Relaxed surfaces of AuSn5As4 (I4/mmm)

Miller indices refer to the conventional cell with roughly a = 4.1 Å, c = 29.0 Å. A slab's termination, or an adsorbate's site, needn't be the most stable one. Unless it was free, the lattice is the bulk crystal's, which may come from another functional.

A (001) slab (4 As, 1 Au and 5 Sn atoms), relaxed in r2SCAN:
10
Lattice="4.0534 0 0 0 4.0534 0 0 0 25.7764" pbc="T T F"
As 2.027 2.027 7.133
Sn 0 0 7.277
Sn 2.027 2.027 9.922
As 0 0 10.016
Sn 0 0 12.888
Au 2.027 2.027 12.888
As 0 0 15.76
Sn 2.027 2.027 15.855
Sn 0 0 18.5
As 2.027 2.027 18.643

A (110) slab (16 As, 4 Au and 20 Sn atoms), relaxed in r2SCAN:
40
Lattice="5.7323 0 0 -2.8662 14.3842 0 0 0 22.8785" pbc="T T F"
As 2.866 2.92 6.849
As 0.001 11.464 6.849
As 0.002 5.742 7.027
As 2.864 8.642 7.027
Au 0 0 7.248
Sn 2.866 0 7.158
Sn -0.002 2.857 7.245
Sn 2.866 5.738 7.231
Sn 0 8.647 7.231
Sn 2.868 11.527 7.245
Sn 2.861 2.858 9.638
Sn 0.005 11.526 9.638
Sn -0.002 5.742 9.811
Sn 2.868 8.642 9.811
Au 2.866 0 9.941
As -0.008 2.913 9.959
As 2.866 5.716 9.977
As 0 8.668 9.977
As 2.875 11.471 9.959
Sn 0 0 10.098
Sn 2.866 0 12.78
Au 0 0 12.937
As 2.858 2.913 12.919
As 0 5.716 12.901
As 2.866 8.668 12.901
As 0.008 11.471 12.919
Sn 2.864 5.742 13.067
Sn 0.002 8.642 13.067
Sn -0.005 2.858 13.24
Sn 2.871 11.526 13.24
Au 2.866 0 15.63
Sn 2.865 2.857 15.633
Sn 0 5.738 15.647
Sn 2.866 8.647 15.647
Sn 0.002 11.527 15.633
Sn 0 0 15.72
As 2.868 5.742 15.852
As -0.002 8.642 15.852
As -0.001 2.92 16.029
As 2.867 11.464 16.029

A (112) slab (16 As, 4 Au and 20 Sn atoms), relaxed in r2SCAN:
40
Lattice="5.7323 0 0 0 14.6669 0 0 0 24.9593" pbc="T T F"
As 2.866 8.846 6.769
Sn 0 8.806 7.196
As 0 11.51 7.525
Sn 2.866 11.37 7.833
Au 2.866 14.193 8.336
Sn 0 14.269 8.358
As 0 2.459 8.582
Sn 2.866 2.291 8.884
As 2.866 5.145 9.171
Sn 2.866 8.036 9.374
Sn 0 5.122 9.545
As 0 8.028 9.828
Sn 0 10.855 10.255
As 2.866 10.702 10.477
Au 0 13.606 11.062
Sn 2.866 13.568 11.126
Sn 0 1.796 11.311
As 2.866 1.793 11.557
Sn 2.866 4.615 11.885
As 0 4.527 12.191
As 2.866 7.339 12.769
Sn 0 7.251 13.074
As 0 10.074 13.403
Sn 2.866 10.071 13.648
Sn 0 12.965 13.833
Au 2.866 12.928 13.897
As 0 1.165 14.483
Sn 2.866 1.011 14.704
As 2.866 3.838 15.131
Sn 2.866 6.745 15.415
Sn 0 3.83 15.586
As 0 6.721 15.788
Sn 0 9.575 16.075
As 2.866 9.407 16.378
Au 0 12.341 16.623
Sn 2.866 12.264 16.601
Sn 0 0.496 17.127
As 2.866 0.357 17.434
Sn 2.866 3.06 17.763
As 0 3.021 18.19
